Relaxed surfaces of Cd2SnSiP4 (I-4)

Miller indices refer to the conventional cell with roughly a = 5.8 Å, c = 11.0 Å. A slab's termination, or an adsorbate's site, needn't be the most stable one. Unless it was free, the lattice is the bulk crystal's, which may come from another functional.

A (121) slab (10 Cd, 20 P, 5 Si and 5 Sn atoms), relaxed in r2SCAN+rVV10 with the first 14 atoms held:
40
Lattice="6.8593 0 0 0.475 10.6725 0 0 0 26.612" pbc="T T F"
P 2.473 8.414 11.093
Si 3.43 2.357 11.602
P 1.297 1.68 11.859
Sn 2.445 6.176 12.232
P 6.914 5.562 12.697
Cd 1.46 9.996 12.862
P 5.955 9.049 13.28
Cd 6.859 3.143 13.493
P 4.442 2.346 13.614
Si 5.874 6.962 14.123
P 3.742 6.285 14.38
Sn 4.415 0.109 14.753
P 2.499 10.167 15.218
Cd 3.43 3.928 15.383
Sn 5.034 6.792 7.18
P 2.507 7.077 7.527
P 1.266 10.374 8.018
P 6.706 3.732 8.307
Cd 3.047 0.372 8.594
Cd 2.029 4.852 8.654
Si 1.455 8.333 9.046
P 6.16 7.71 9.29
Sn 0.098 1.645 9.586
P 4.634 0.932 10.349
Cd 5.972 5.264 10.252
P 3.536 4.437 10.741
Cd 4.913 9.081 10.954
P 1.09 2.935 15.645
P 6.954 6.938 16.132
Cd 2.529 7.769 16.112
Si 1.007 1 16.717
P 5.738 0.028 16.976
Sn 6.988 4.645 17.131
Cd 5.36 8.211 17.618
P 4.703 3.88 17.678
Cd 4.083 1.469 18.141
Si 3.248 5.263 18.451
P 3.187 7.407 18.672
P 1.705 1.697 18.863
P 1.517 3.952 19.162

A (103) slab (16 Cd, 32 P, 8 Si and 8 Sn atoms), relaxed in r2SCAN+rVV10 with the first 24 atoms held:
64
Lattice="5.7913 0 0 0 20.5663 0 0 0 26.7763" pbc="T T F"
P 4.465 5.325 11.244
P 1.569 15.608 11.244
Cd 2.896 7.362 11.468
Cd 0 17.645 11.468
P 4.496 9.372 11.709
P 1.601 19.655 11.709
Cd 0 0.997 12.243
Cd 2.896 11.28 12.243
P 1.327 3.137 12.63
P 4.222 13.42 12.63
Si 0 4.916 13.017
Si 2.896 15.199 13.017
P 1.295 6.721 13.388
P 4.191 17.004 13.388
Sn 0 8.834 13.792
Sn 2.896 19.117 13.792
P 4.465 0.433 14.343
P 1.569 10.716 14.343
Cd 2.896 2.469 14.567
Cd 0 12.753 14.567
P 4.496 4.479 14.808
P 1.601 14.763 14.808
Cd 2.896 6.388 15.342
Cd 0 16.671 15.342
P 3.6 5.603 7.498
P 1.881 20.35 7.949
P 4.595 10.008 7.984
Sn 3.179 7.957 8.218
Sn 0.728 18.04 8.236
P 2.022 4.293 8.294
P 4.677 14.17 8.382
Cd 3.262 12.093 8.741
Cd 0.088 1.187 8.776
Cd 5.756 5.645 9.033
Cd 3.243 15.947 9.363
P 4.281 18.327 9.412
P 1.155 7.888 9.606
Si 5.775 9.78 9.887
Si 2.929 20.087 9.914
P 1.276 11.591 10.257
P 4.069 1.404 10.399
Sn 2.78 3.613 10.614
Sn 5.729 13.729 10.594
P 1.335 18.788 15.643
P 4.196 8.578 15.763
Si 0.015 20.496 16.094
Si 2.823 10.36 16.232
P 1.352 1.72 16.525
P 4.173 12.183 16.527
Sn 0.072 3.897 16.913
Sn 2.816 14.24 16.939
P 4.097 16.337 17.268
P 1.512 5.883 17.519
Cd 0.298 8.211 17.452
Cd 2.726 18.463 17.743
Cd 0.366 12.056 18.108
P 4.879 19.803 18.071
Cd 3.312 1.479 18.183
P 1.878 10.03 18.211
Si 3.553 5.717 18.342
Si 0.105 16.316 18.444
P 4.314 3.677 18.873
P 1.23 14.448 18.924
P 0.529 18.414 19.171

A (101) slab (12 Cd, 24 P, 6 Si and 6 Sn atoms), relaxed in r2SCAN+rVV10 with the first 24 atoms held:
48
Lattice="6.8593 0 0 -1.9698 10.4999 0 0 0 30.2435" pbc="T T F"
P 1.297 4.321 11.584
P 3.742 9.571 11.584
Cd 4.415 1.138 12.315
Cd 0 6.388 12.315
P 1.998 0.498 12.803
P 4.442 5.748 12.803
Cd 0.985 2.736 13.596
Cd 3.43 7.986 13.596
P 5.48 2.106 14.417
P 1.065 7.356 14.417
Sn 4.415 4.333 14.878
Sn 0 9.583 14.878
P 2.024 4.017 15.58
P 4.469 9.267 15.58
Si 5.399 0.68 16.159
Si 0.985 5.93 16.159
P 3.267 0.21 16.709
P 5.711 5.46 16.709
Cd 1.97 2.277 17.44
Cd 4.415 7.527 17.44
P 6.412 1.637 17.928
P 1.998 6.887 17.928
Cd 5.399 3.874 18.721
Cd 0.985 9.124 18.721
P 2.283 9.683 7.485
Cd 6.454 0.025 7.922
Cd 3.62 1.247 8.872
P 3.274 6.01 9.114
Cd -1.144 6.488 9.155
P 1.116 1.208 9.378
Sn 0.023 3.644 9.5
Sn 2.529 8.397 9.657
P 4.591 2.944 10.483
P 0.116 8.221 10.452
Si 3.391 4.791 11.023
Si -1.014 10.116 11.034
P -1.375 8.513 19.362
P 2.952 3.208 19.677
Sn 6.43 0.169 19.924
Sn 1.816 5.53 20.127
P 2.164 10.283 20.749
Si 2.661 1.355 20.811
P -0.542 5.224 20.939
Si 5.322 7.277 21.192
P 3.312 6.494 21.954
P 0.943 0.531 22.055
Cd 1.604 8.272 22.272
P -0.779 8.889 22.771
